Relaxed structures from a DFT study of the reaction O-Hf(NEtMe)3* + Me2NNH2 → O-Hf(NEtMe)2(NHNMe2)* + HNEtMe (co-reactant's ligand exchange; following O-H* + Hf(NEtMe)4 → O-Hf(NEtMe)3* + HNEtMe; the grafted Hf is bonded to one O and one OH of the surface) on α-cristobalite SiO2(101) with 4.9 single silanols per nm²

They can include metastable forms and reference structures, such as a clean host or a free molecule. Learned potentials proposed many of the starting structures, and made any amorphous part.

A slab (C11H47HfN5O64Si32), relaxed in r2SCAN+rVV10 with the first 40 atoms held:
160
Lattice="12.8567 0 0 -2.0524 12.6918 0 0 0 27.5" pbc="T T F"
H 7.08 2.814 6
H 3.353 5.987 6
H -0.375 9.16 6
H 8.755 12.333 6
H 1.73 0.184 6.474
H 10.859 3.357 6.474
H 7.132 6.53 6.474
H 3.405 9.703 6.474
O 5.86 1.102 7.332
O 2.133 4.275 7.332
O 11.262 7.448 7.332
O 7.535 10.621 7.332
Si 6.589 2.542 7.355
Si 2.862 5.715 7.355
Si -0.866 8.888 7.355
Si 8.264 12.061 7.355
Si 2.254 0.295 7.843
O 9.267 0.518 7.773
Si 11.383 3.467 7.843
O 5.539 3.691 7.773
Si 7.656 6.64 7.843
O 1.812 6.864 7.773
Si 3.929 9.813 7.843
O 10.941 10.037 7.773
O 0 2.816 7.898
O 9.129 5.989 7.898
O 5.402 9.162 7.898
O 1.675 12.335 7.898
Si 5.232 0.017 8.345
O 2.383 1.84 8.29
Si 1.505 3.19 8.345
O 11.512 5.013 8.29
Si 10.634 6.363 8.345
O 7.785 8.186 8.29
Si 6.907 9.536 8.345
O 4.058 11.358 8.29
O 7.806 2.577 8.414
O 4.078 5.75 8.414
O 0.351 8.923 8.414
O 9.481 12.096 8.414
Si 9.097 1.72 8.844
Si 5.38 4.893 8.848
O 10.408 2.666 8.867
O 6.681 5.85 8.863
Si 1.65 8.067 8.861
O 2.957 9.015 8.862
Si 10.781 11.241 8.86
O -0.774 12.195 8.862
O 5.283 0.654 9.815
O 1.558 3.79 9.843
O 10.664 6.972 9.84
O 6.906 10.168 9.832
O 8.814 1.155 10.328
O 5.202 4.315 10.344
O 1.457 7.525 10.374
O 10.588 10.715 10.377
Si 4.601 0.353 11.238
O 0.056 2.127 11.225
O 9.207 5.276 11.234
O 1.806 11.614 11.194
Si 0.885 3.52 11.281
Si 10.004 6.689 11.28
O 5.504 8.459 11.256
Si 6.265 9.89 11.283
O 3.562 1.551 11.542
O -0.109 4.748 11.607
O 8.992 7.895 11.634
O 5.225 11.064 11.672
Si 9.351 1.307 11.84
O 10.815 0.645 11.924
Si 5.662 4.494 11.883
Si 1.92 7.719 11.919
Si 11.066 10.885 11.921
O 7.134 3.88 12.14
O 3.394 7.094 12.146
O -0.309 10.307 12.131
Si 12.305 1.106 12.333
O 9.521 2.859 12.278
O 5.756 6.049 12.307
O 5.765 0.423 12.361
O 2.013 3.46 12.446
Si 8.684 4.242 12.374
O 11.146 6.652 12.425
Si 4.944 7.443 12.396
O 2.013 9.261 12.368
O 7.447 9.906 12.385
Si 1.242 10.694 12.43
O -1.745 12.438 12.397
Si 3.377 2.622 12.731
O 8.341 0.531 12.83
O 4.6 3.685 12.791
Si -0.35 5.846 12.779
Si 8.762 9.043 12.755
O 10.032 10.035 12.835
Si 5.01 12.236 12.769
O 0.891 6.881 12.854
O 12.334 1.849 13.79
H 12.004 2.759 13.791
O 8.906 4.924 13.842
O 1.493 11.472 13.79
O 5.141 8.129 13.862
O 3.264 1.81 14.133
H 9.811 4.905 14.178
O -0.618 5.076 14.179
H 6.053 8.186 14.181
O 8.413 8.344 14.187
O 4.705 11.638 14.245
H 6.071 1.949 14.26
H 8.748 7.452 14.327
H 4.604 10.686 14.354
H 2.965 4.747 14.599
H 0.171 4.776 14.747
H 1.177 0.049 14.752
H 2.646 2.28 14.815
H 1.975 8.844 15.155
C 6.22 2.147 15.322
H -0.816 10.342 15.302
H 10.38 10.935 15.38
H 7.294 2.017 15.536
H 5.984 3.212 15.469
Hf 2.049 12.52 15.451
H 0.728 2.406 15.573
C 2.58 5.025 15.578
H 2.377 6.094 15.577
N 1.586 2.898 15.812
N 1.327 4.309 15.834
C -1.492 11.006 15.846
C -0.98 12.444 15.798
N 5.41 1.266 16.134
H 0.299 0.409 16.232
C 2.172 8.647 16.211
H 3.334 4.799 16.343
H 3.194 8.271 16.299
H 1.489 7.861 16.546
N 0.29 12.671 16.482
N 2.792 11.032 16.65
H 1.904 2.567 16.724
H 4.659 10 16.706
H 0.906 10.207 16.946
H -1.582 10.642 16.872
H 4.746 11.754 16.868
C 1.954 9.91 17.04
C 0.734 4.707 17.112
H 0.524 5.776 17.089
C 4.151 10.88 17.13
H -0.201 4.167 17.256
C 5.639 1.47 17.553
H 5.303 3.622 17.605
H 6.723 1.526 17.753
C 2.201 0.01 17.92
H 1.412 4.493 17.95
H 3.884 2.647 18.014
H 5.276 0.594 18.102
C 4.97 2.721 18.122
H 2.122 9.677 18.105
H 1.54 0.833 18.247
H 4.172 10.756 18.225
H -0.285 11.778 18.327
H 3.17 0.15 18.401
H 5.197 2.841 19.184

A slab (C11H47HfN5O64Si32), relaxed in r2SCAN+rVV10 with the first 40 atoms held:
160
Lattice="12.8567 0 0 -2.0524 12.6918 0 0 0 27.5" pbc="T T F"
H 7.08 2.814 6
H 3.353 5.987 6
H -0.375 9.16 6
H 8.755 12.333 6
H 1.73 0.184 6.474
H 10.859 3.357 6.474
H 7.132 6.53 6.474
H 3.405 9.703 6.474
O 5.86 1.102 7.332
O 2.133 4.275 7.332
O 11.262 7.448 7.332
O 7.535 10.621 7.332
Si 6.589 2.542 7.355
Si 2.862 5.715 7.355
Si -0.866 8.888 7.355
Si 8.264 12.061 7.355
Si 2.254 0.295 7.843
O 9.267 0.518 7.773
Si 11.383 3.467 7.843
O 5.539 3.691 7.773
Si 7.656 6.64 7.843
O 1.812 6.864 7.773
Si 3.929 9.813 7.843
O 10.941 10.037 7.773
O 0 2.816 7.898
O 9.129 5.989 7.898
O 5.402 9.162 7.898
O 1.675 12.335 7.898
Si 5.232 0.017 8.345
O 2.383 1.84 8.29
Si 1.505 3.19 8.345
O 11.512 5.013 8.29
Si 10.634 6.363 8.345
O 7.785 8.186 8.29
Si 6.907 9.536 8.345
O 4.058 11.358 8.29
O 7.806 2.577 8.414
O 4.078 5.75 8.414
O 0.351 8.923 8.414
O 9.481 12.096 8.414
Si 9.099 1.722 8.841
Si 5.379 4.892 8.848
O 10.41 2.668 8.866
O 6.68 5.848 8.865
Si 1.65 8.067 8.861
O 2.958 9.012 8.863
Si 10.778 11.241 8.855
O -0.773 12.192 8.864
O 5.314 0.638 9.83
O 1.551 3.793 9.842
O 10.664 6.981 9.836
O 6.923 10.14 9.84
O 8.825 1.161 10.324
O 5.196 4.297 10.338
O 1.443 7.535 10.376
O 10.551 10.718 10.366
O 1.812 11.579 11.13
Si 4.631 0.306 11.25
O 0.065 2.117 11.229
O 9.205 5.278 11.217
Si 0.886 3.515 11.28
Si 9.996 6.694 11.271
O 5.499 8.474 11.311
Si 6.277 9.897 11.297
O 3.59 1.506 11.563
O -0.107 4.737 11.626
O 8.982 7.893 11.634
O 5.271 11.108 11.63
Si 9.354 1.315 11.836
O 10.818 0.646 11.928
Si 5.662 4.482 11.875
Si 1.913 7.719 11.92
Si 11.051 10.874 11.9
O -0.326 10.273 12.05
O 7.139 3.874 12.129
O 3.379 7.076 12.126
Si 12.312 1.091 12.33
O 9.539 2.871 12.27
O 5.74 6.036 12.286
O 5.733 0.31 12.44
O 2.031 3.451 12.428
Si 8.688 4.246 12.36
O 11.141 6.654 12.413
Si 4.925 7.429 12.413
O 1.996 9.261 12.384
O 7.454 9.896 12.407
Si 1.211 10.686 12.361
O -1.734 12.424 12.391
Si 3.385 2.605 12.717
O 8.333 0.568 12.821
O 4.615 3.656 12.794
Si -0.36 5.851 12.78
Si 8.769 9.032 12.769
O 10.036 10.034 12.837
Si 5.053 12.199 12.816
O 0.883 6.882 12.86
O 1.375 11.543 13.695
O 12.352 1.828 13.795
H 11.942 2.703 13.803
O 8.9 4.939 13.826
O 5.055 8.027 13.914
O 3.217 1.814 14.136
H 9.809 4.949 14.154
O -0.653 5.102 14.188
O 8.491 8.33 14.21
H 5.895 8.413 14.185
H 6.069 1.97 14.269
H 8.661 7.384 14.27
O 4.992 11.53 14.261
H 2.916 4.835 14.647
H 2.612 2.325 14.809
H 0.125 4.795 14.758
H 4.176 11.221 14.753
H -0.916 12.606 14.803
H 1.666 9.609 15.11
C 6.189 2.112 15.342
H -0.774 10.218 15.427
H 10.403 10.76 15.428
Hf 1.902 12.565 15.354
H 0.713 2.423 15.531
H 5.998 3.176 15.54
H 7.244 1.911 15.585
C 2.521 5.074 15.632
H 3.179 8.869 15.598
H 2.291 6.14 15.659
N 1.56 2.918 15.807
N 1.282 4.325 15.861
C 2.401 9.581 15.916
C -1.49 10.875 15.927
C -1.018 12.323 15.855
N 5.306 1.234 16.081
N 2.996 10.916 16.053
H 0.252 0.288 16.271
H 3.277 4.848 16.395
N 0.25 12.59 16.543
H 1.857 2.564 16.719
H 4.746 10.034 16.837
H 4.69 11.797 16.92
H 1.199 8.13 16.976
H -1.606 10.535 16.958
C 4.088 10.895 17.019
C 0.666 4.683 17.138
H 0.43 5.747 17.132
C 1.723 9.067 17.183
H -0.258 4.119 17.262
C 5.477 1.36 17.517
H 0.987 9.79 17.541
H 5.23 3.518 17.65
H 6.551 1.344 17.77
H 5.052 0.478 18.012
H 3.758 2.591 17.973
H 1.339 4.471 17.981
H 2.439 8.878 17.986
C 0.107 12.582 17.981
C 4.842 2.612 18.118
H 3.741 10.825 18.059
H 1.456 0.671 18.319
H -0.277 11.628 18.368
H 3.116 0.072 18.471
H 5.039 2.678 19.191

A slab (C11H47HfN5O64Si32), relaxed in r2SCAN+rVV10 with the first 40 atoms held:
160
Lattice="12.8567 0 0 -2.0524 12.6918 0 0 0 27.5" pbc="T T F"
H 7.08 2.814 6
H 3.353 5.987 6
H -0.375 9.16 6
H 8.755 12.333 6
H 1.73 0.184 6.474
H 10.859 3.357 6.474
H 7.132 6.53 6.474
H 3.405 9.703 6.474
O 5.86 1.102 7.332
O 2.133 4.275 7.332
O 11.262 7.448 7.332
O 7.535 10.621 7.332
Si 6.589 2.542 7.355
Si 2.862 5.715 7.355
Si -0.866 8.888 7.355
Si 8.264 12.061 7.355
Si 2.254 0.294 7.843
O 9.266 0.518 7.774
Si 11.383 3.467 7.843
O 5.539 3.691 7.774
Si 7.656 6.64 7.843
O 1.812 6.864 7.774
Si 3.929 9.813 7.843
O 10.942 10.037 7.774
O 0 2.816 7.898
O 9.129 5.989 7.898
O 5.402 9.162 7.898
O 1.675 12.335 7.898
Si 5.232 0.017 8.345
O 2.383 1.84 8.29
Si 1.505 3.19 8.345
O 11.512 5.013 8.29
Si 10.634 6.363 8.345
O 7.785 8.186 8.29
Si 6.907 9.536 8.345
O 4.058 11.358 8.29
O 7.806 2.577 8.414
O 4.078 5.75 8.414
O 0.351 8.923 8.414
O 9.48 12.096 8.414
Si 5.375 4.89 8.846
Si 1.647 8.064 8.846
Si 10.788 11.242 8.847
Si 9.106 1.719 8.855
O 10.406 2.676 8.864
O 6.677 5.848 8.867
O 2.955 9.014 8.866
O -0.775 12.204 8.861
O 5.254 0.692 9.808
O 1.546 3.837 9.819
O 10.636 6.982 9.84
O 6.89 10.15 9.843
O 5.167 4.283 10.325
O 1.415 7.465 10.325
O 10.656 10.661 10.344
O 8.939 1.134 10.356
O 0.085 2.171 11.218
O 1.849 11.654 11.205
Si 4.609 0.414 11.257
Si 0.888 3.577 11.262
O 9.242 5.344 11.347
Si 10.034 6.755 11.321
Si 6.326 9.936 11.34
O 5.551 8.518 11.418
O 3.566 1.581 11.646
O -0.124 4.783 11.612
O 9.032 7.96 11.705
O 5.287 11.114 11.73
Si 5.693 4.455 11.842
Si 1.976 7.65 11.828
Si 9.447 1.345 11.881
O 3.44 6.97 11.945
Si -1.666 10.888 11.858
O 7.159 3.807 12.016
O 10.915 0.716 12.123
O -0.2 10.271 12.114
O 5.829 6.016 12.234
O 2.153 9.205 12.205
O -1.57 12.461 12.226
O 5.804 0.474 12.349
O 9.563 2.906 12.263
Si 12.461 1.115 12.352
O 2.04 3.567 12.393
Si 8.668 4.248 12.394
O 11.228 6.769 12.414
Si 4.951 7.36 12.358
O 7.543 10.004 12.393
Si 1.367 10.614 12.366
Si 3.363 2.721 12.789
O 4.652 3.706 12.824
Si -0.313 5.899 12.772
O 0.964 6.895 12.841
Si 8.862 9.139 12.8
O 10.133 10.138 12.807
Si 5.046 12.313 12.787
O 8.407 0.57 12.857
O -0.192 1.79 13.827
O 1.729 11.256 13.781
O 8.672 4.812 13.911
O 5.022 7.91 13.901
H 0.711 1.761 14.178
H 6.243 1.837 14.226
O 3.054 2.092 14.237
O -0.562 5.186 14.209
H 9.432 5.312 14.222
H -0.426 4.233 14.251
O 8.665 8.521 14.275
O 4.668 11.756 14.28
H 4.763 7.265 14.565
H 5.367 11.135 14.734
H 3.786 1.753 14.847
H -0.232 12.534 14.759
H 8.429 9.238 14.925
H 2.866 8.791 15.006
H 6.223 9.201 14.982
H -0.935 10.163 15.089
H 10.547 11.261 15.063
H 7.637 12.212 15.057
C 6.153 1.987 15.299
H 5.958 3.056 15.446
N 6.235 10.07 15.516
Hf 2.568 11.847 15.487
C -1.419 10.981 15.628
H 7.125 1.761 15.76
C -0.474 12.171 15.76
N 5.074 1.172 15.862
H 1.367 9.176 15.868
C 2.334 8.672 15.955
N 7.571 10.332 15.971
C 7.77 11.777 16.047
H 2.136 7.609 16.098
H 1.057 0.305 16.276
H 5.585 9.977 16.299
H 8.785 11.975 16.388
N 0.768 11.864 16.458
H 4.031 3.605 16.646
H 11.118 10.604 16.602
H 7.061 12.246 16.745
H 2.76 2.41 16.904
N 3.481 10.639 16.887
H 7.696 8.595 17.125
C 3.141 9.247 17.109
C 4.753 1.637 17.224
C 7.843 9.669 17.243
C 3.726 2.762 17.27
H 4.061 8.648 17.256
H 8.882 9.85 17.516
H 5.684 1.964 17.71
H 4.374 0.805 17.825
H 4.49 12.245 17.798
C 0.54 11.6 17.862
H 2.572 9.138 18.048
H 7.194 10.039 18.049
H -0.09 10.716 18.033
C 4.191 11.214 18.008
H 3.598 3.123 18.293
H 5.108 10.652 18.253
H 1.482 11.424 18.382
H 0.04 12.451 18.354
H 3.589 11.221 18.931

A slab (C9H39HfN3O64Si32), relaxed in r2SCAN+rVV10 with the first 40 atoms held:
148
Lattice="12.8567 0 0 -2.0524 12.6918 0 0 0 27.5" pbc="T T F"
H 7.08 2.814 6
H 3.353 5.987 6
H -0.375 9.16 6
H 8.755 12.333 6
H 1.73 0.184 6.474
H 10.859 3.357 6.474
H 7.132 6.53 6.474
H 3.405 9.703 6.474
O 5.86 1.102 7.332
O 2.133 4.275 7.332
O 11.262 7.448 7.332
O 7.535 10.621 7.332
Si 6.589 2.542 7.355
Si 2.862 5.715 7.355
Si -0.866 8.888 7.355
Si 8.264 12.061 7.355
Si 2.254 0.294 7.843
O 9.266 0.518 7.774
Si 11.383 3.467 7.843
O 5.539 3.691 7.774
Si 7.656 6.64 7.843
O 1.812 6.864 7.774
Si 3.929 9.813 7.843
O 10.942 10.037 7.774
O 0 2.816 7.898
O 9.129 5.989 7.898
O 5.402 9.162 7.898
O 1.675 12.335 7.898
Si 5.232 0.017 8.345
O 2.383 1.84 8.29
Si 1.505 3.19 8.345
O 11.512 5.013 8.29
Si 10.634 6.363 8.345
O 7.785 8.186 8.29
Si 6.907 9.536 8.345
O 4.058 11.358 8.29
O 7.806 2.577 8.414
O 4.078 5.75 8.414
O 0.351 8.923 8.414
O 9.48 12.096 8.414
Si 9.107 1.72 8.852
O 10.407 2.676 8.865
Si 5.378 4.892 8.852
O 6.68 5.85 8.863
Si 1.651 8.063 8.851
O 2.952 9.021 8.863
Si 10.781 11.238 8.853
O -0.776 12.196 8.863
O 5.22 0.686 9.812
O 1.526 3.824 9.828
O 10.654 7.001 9.826
O 6.909 10.184 9.826
O 5.202 4.315 10.35
O 1.47 7.453 10.336
O 8.93 1.14 10.352
O 10.594 10.663 10.351
O 9.194 5.343 11.247
O 5.464 8.52 11.246
O 1.713 11.722 11.218
Si 4.54 0.448 11.255
O 0.066 2.172 11.257
Si 0.857 3.588 11.273
Si 9.982 6.759 11.266
Si 6.254 9.931 11.274
O 3.553 1.66 11.641
O -0.161 4.803 11.594
O 8.962 7.965 11.599
O 5.231 11.124 11.654
Si 9.409 1.359 11.884
Si 5.669 4.538 11.884
Si 1.938 7.7 11.867
Si 11.085 10.863 11.884
O 3.405 7.085 12.149
O -0.306 10.247 12.125
O 10.872 0.746 12.158
O 7.135 3.917 12.154
O 5.801 6.107 12.243
O 2.066 9.271 12.178
O 5.747 0.469 12.339
O 9.516 2.924 12.258
O -1.663 12.43 12.266
Si 12.424 1.12 12.392
O 1.999 3.613 12.413
Si 8.682 4.299 12.382
O 11.138 6.779 12.398
Si 4.951 7.471 12.378
O 7.422 9.956 12.392
Si 1.246 10.656 12.364
Si -0.385 5.927 12.741
Si 8.745 9.092 12.743
Si 5.001 12.309 12.723
O 8.344 0.579 12.828
Si 3.336 2.78 12.808
O 4.608 3.787 12.838
O 0.877 6.934 12.825
O 10.019 10.08 12.822
O 5.18 8.141 13.848
O 1.58 11.289 13.787
O -0.204 1.787 13.862
O 8.914 4.968 13.852
H 0.702 1.757 14.203
H 6.109 1.806 14.205
O 3.031 2.131 14.245
H 9.826 4.939 14.175
O -0.722 5.209 14.165
H 6.095 8.134 14.164
O 8.391 8.383 14.168
O 4.607 11.698 14.202
H -0.305 4.359 14.341
H 8.788 7.525 14.348
H 4.979 10.854 14.487
H 2.616 8.666 14.781
H 3.741 1.751 14.865
H -1.071 10.304 15.084
H -0.278 12.666 15.06
C 6.068 1.909 15.287
H 10.45 11.45 15.266
H 5.907 2.974 15.492
Hf 2.446 11.773 15.506
H 7.052 1.638 15.695
C -1.509 11.055 15.746
C 2.302 8.508 15.816
N 4.991 1.099 15.858
H 2.154 7.436 15.953
H 1.337 9.002 15.968
C -0.507 12.174 16.011
H 4.299 8.503 16.609
N 3.564 10.467 16.597
N 0.746 11.723 16.608
H 1.081 0.248 16.654
H 11.039 10.559 16.667
H 3.932 3.45 16.822
C 3.353 9.042 16.773
H 2.726 2.187 17.082
H 5.602 10.475 17.19
C 4.76 1.493 17.264
H 4.793 12.047 17.255
C 3.693 2.567 17.419
C 4.647 10.974 17.418
H 5.71 1.842 17.691
H 3.055 8.832 17.814
H 4.466 0.622 17.859
C 0.598 11.307 17.985
H -0.092 10.461 18.101
H 1.563 10.998 18.39
H 3.599 2.875 18.463
H 4.453 10.826 18.491
H 0.213 12.127 18.612

A slab (C8H38HfN4O64Si32), relaxed in r2SCAN+rVV10 with the first 40 atoms held:
147
Lattice="12.8567 0 0 -2.0524 12.6918 0 0 0 27.5" pbc="T T F"
H 7.08 2.814 6
H 3.353 5.987 6
H -0.375 9.16 6
H 8.755 12.333 6
H 1.73 0.184 6.474
H 10.859 3.357 6.474
H 7.132 6.53 6.474
H 3.405 9.703 6.474
O 5.86 1.102 7.332
O 2.133 4.275 7.332
O 11.262 7.448 7.332
O 7.535 10.621 7.332
Si 6.589 2.542 7.355
Si 2.862 5.715 7.355
Si -0.866 8.888 7.355
Si 8.264 12.061 7.355
Si 2.254 0.295 7.843
O 9.267 0.518 7.773
Si 11.383 3.467 7.843
O 5.539 3.691 7.773
Si 7.656 6.64 7.843
O 1.812 6.864 7.773
Si 3.929 9.813 7.843
O 10.941 10.037 7.773
O 0 2.816 7.898
O 9.129 5.989 7.898
O 5.402 9.162 7.898
O 1.675 12.335 7.898
Si 5.232 0.017 8.345
O 2.383 1.84 8.29
Si 1.505 3.19 8.345
O 11.512 5.013 8.29
Si 10.634 6.363 8.345
O 7.785 8.186 8.29
Si 6.907 9.536 8.345
O 4.058 11.358 8.29
O 7.806 2.577 8.414
O 4.078 5.75 8.414
O 0.351 8.923 8.414
O 9.481 12.096 8.414
Si 1.65 8.062 8.85
Si 9.106 1.719 8.854
O 10.406 2.676 8.865
Si 5.379 4.893 8.853
O 6.681 5.849 8.862
O 2.951 9.02 8.863
Si 10.781 11.238 8.854
O -0.776 12.195 8.863
O 5.208 0.677 9.821
O 1.513 3.839 9.817
O 10.653 7.004 9.825
O 6.938 10.19 9.818
O 1.466 7.445 10.33
O 8.93 1.144 10.359
O 5.205 4.33 10.358
O 10.59 10.666 10.353
O 5.461 8.528 11.205
Si 4.546 0.461 11.28
O 0.069 2.184 11.261
Si 0.844 3.609 11.26
O 9.2 5.35 11.254
Si 9.982 6.77 11.266
Si 6.258 9.936 11.25
O 1.703 11.743 11.264
O -0.186 4.817 11.579
O 8.96 7.976 11.594
O 5.234 11.14 11.587
O 3.57 1.683 11.672
Si 9.403 1.359 11.896
Si 5.669 4.561 11.894
Si 1.936 7.699 11.86
Si 11.078 10.87 11.887
O 3.409 7.094 12.137
O -0.317 10.247 12.13
O 10.872 0.761 12.172
O 7.134 3.941 12.171
O 2.06 9.271 12.158
O 9.5 2.924 12.272
O 5.804 6.132 12.251
O -1.668 12.438 12.263
O 5.766 0.47 12.355
Si 12.428 1.132 12.397
O 2.002 3.671 12.377
Si 8.685 4.311 12.392
O 11.137 6.8 12.4
Si 4.95 7.496 12.354
O 7.408 9.958 12.387
Si 1.236 10.649 12.382
Si -0.391 5.936 12.734
Si 8.736 9.101 12.739
Si 5.009 12.279 12.705
O 8.342 0.565 12.841
Si 3.319 2.829 12.809
O 0.881 6.931 12.822
O 10.005 10.094 12.827
O 4.611 3.812 12.853
O 5.184 8.217 13.803
O 1.564 11.218 13.829
O -0.189 1.801 13.864
O 8.93 4.982 13.86
H 6.094 8.187 14.132
O 4.676 11.543 14.147
H 0.722 1.789 14.194
H 9.849 4.966 14.166
O -0.734 5.211 14.155
O 8.378 8.384 14.16
H 4.891 10.601 14.224
O 2.965 2.23 14.256
H -0.312 4.363 14.331
H 8.768 7.52 14.331
H 5.812 1.531 14.732
H 3.73 1.837 14.804
H 1.878 0.075 15.029
H -1.075 10.462 15.221
N 5.09 1.076 15.286
H 10.501 11.673 15.364
Hf 2.518 11.705 15.506
H 3.226 8.181 15.597
H 1.756 9.138 15.698
C -1.463 11.269 15.847
H 7.543 0.339 15.94
C -0.408 12.358 16.015
C 2.686 8.897 16.235
N 3.472 10.124 16.371
H 7.326 2.012 16.512
H 5.305 9.077 16.469
H 1.224 0.498 16.606
N 5.606 0.79 16.614
N 0.833 11.9 16.627
C 7.056 0.961 16.688
H 11.092 10.843 16.805
H 5.391 10.804 16.851
C 4.774 9.909 16.957
H 1.689 7.351 17.366
H 3.858 1.495 17.499
H 5.205 2.668 17.496
C 4.932 1.614 17.621
C 2.318 8.223 17.553
H 7.403 0.668 17.68
H 4.728 9.674 18.029
C 0.695 11.594 18.034
H 3.207 7.881 18.085
H 1.773 8.91 18.202
H 0.034 10.738 18.227
H 1.669 11.355 18.465
H 5.222 1.272 18.616
H 0.282 12.451 18.591

A slab (C8H38HfN4O64Si32), relaxed in r2SCAN+rVV10 with the first 40 atoms held:
147
Lattice="12.8567 0 0 -2.0524 12.6918 0 0 0 27.5" pbc="T T F"
H 7.08 2.814 6
H 3.353 5.987 6
H -0.375 9.16 6
H 8.755 12.333 6
H 1.73 0.184 6.474
H 10.859 3.357 6.474
H 7.132 6.53 6.474
H 3.405 9.703 6.474
O 5.86 1.102 7.332
O 2.133 4.275 7.332
O 11.262 7.448 7.332
O 7.535 10.621 7.332
Si 6.589 2.542 7.355
Si 2.862 5.715 7.355
Si -0.866 8.888 7.355
Si 8.264 12.061 7.355
Si 2.254 0.295 7.843
O 9.267 0.518 7.773
Si 11.383 3.467 7.843
O 5.539 3.691 7.773
Si 7.656 6.64 7.843
O 1.812 6.864 7.773
Si 3.929 9.813 7.843
O 10.941 10.037 7.773
O 0 2.816 7.898
O 9.129 5.989 7.898
O 5.402 9.162 7.898
O 1.675 12.335 7.898
Si 5.232 0.017 8.345
O 2.383 1.84 8.29
Si 1.505 3.19 8.345
O 11.512 5.013 8.29
Si 10.634 6.363 8.345
O 7.785 8.186 8.29
Si 6.907 9.536 8.345
O 4.058 11.358 8.29
O 7.806 2.577 8.414
O 4.078 5.75 8.414
O 0.351 8.923 8.414
O 9.481 12.096 8.414
Si 5.38 4.895 8.849
Si 1.65 8.063 8.848
Si 9.105 1.718 8.856
O 10.406 2.676 8.865
O 6.681 5.851 8.862
O 2.952 9.02 8.863
Si 10.78 11.238 8.855
O -0.776 12.194 8.862
O 5.217 0.669 9.823
O 1.52 3.823 9.826
O 10.649 6.999 9.827
O 6.94 10.187 9.818
O 1.463 7.446 10.328
O 8.922 1.147 10.361
O 5.206 4.335 10.352
O 10.587 10.666 10.353
O 0.042 2.174 11.249
O 5.441 8.544 11.209
Si 6.251 9.945 11.248
O 1.686 11.741 11.249
Si 4.539 0.456 11.276
Si 0.842 3.586 11.266
O 9.183 5.349 11.256
Si 9.975 6.764 11.268
O 3.568 1.687 11.645
O -0.179 4.804 11.579
O 8.957 7.974 11.596
O 5.238 11.159 11.574
Si 9.382 1.359 11.901
Si 5.652 4.578 11.887
Si 1.923 7.701 11.858
Si 11.066 10.871 11.89
O 3.397 7.1 12.144
O -0.328 10.251 12.138
O 10.85 0.758 12.179
O 7.112 3.95 12.183
O 5.797 6.149 12.246
O 2.044 9.274 12.161
O 9.479 2.925 12.278
O -1.685 12.438 12.269
O 5.739 0.452 12.37
Si 12.406 1.129 12.394
O 1.976 3.608 12.41
Si 8.666 4.313 12.396
O 11.129 6.78 12.402
Si 4.937 7.509 12.356
O 7.397 9.954 12.39
Si 1.225 10.657 12.379
Si -0.394 5.921 12.733
Si 8.727 9.099 12.741
Si 4.994 12.279 12.71
O 8.321 0.572 12.848
Si 3.33 2.801 12.817
O 4.574 3.849 12.831
O 0.869 6.928 12.815
O 9.995 10.093 12.829
O 5.167 8.224 13.811
O 1.562 11.242 13.818
O -0.211 1.807 13.859
O 8.908 4.985 13.865
H 6.077 8.189 14.141
O 4.673 11.491 14.129
H 0.695 1.774 14.199
H 9.824 4.963 14.176
O -0.724 5.194 14.155
O 8.369 8.379 14.16
H 4.932 10.557 14.176
O 3.088 2.161 14.259
H -0.332 4.326 14.303
H 8.757 7.514 14.328
H 6.271 2.959 14.584
H 1.911 8.595 14.842
H 3.857 2.156 14.995
H 1.959 0.166 15.117
H -0.997 10.542 15.155
H 10.579 11.74 15.384
Hf 2.568 11.635 15.488
C 5.966 3.103 15.619
N 5.555 0.777 15.739
H 6.567 0.858 15.684
H 5.512 4.088 15.721
C -1.383 11.304 15.835
C 1.781 8.461 15.919
N 4.993 2.073 15.975
H 1.468 7.43 16.084
C -0.327 12.381 16.071
H 0.973 9.119 16.249
H 6.85 3.044 16.27
H 3.853 8.059 16.313
N 3.533 10.122 16.451
H 5.601 9.663 16.59
N 0.919 11.879 16.645
H 1.312 0.478 16.721
C 3.074 8.758 16.655
H -1.685 10.815 16.763
H 5.181 11.356 16.91
C 4.843 10.325 17.041
C 4.554 2.219 17.366
H 4.068 3.189 17.484
H 3.843 1.424 17.582
H 2.941 8.569 17.734
C 0.786 11.489 18.034
H 5.405 2.146 18.054
H 4.837 10.116 18.121
H 0.081 10.658 18.176
H 1.752 11.169 18.43
H 0.426 12.325 18.654
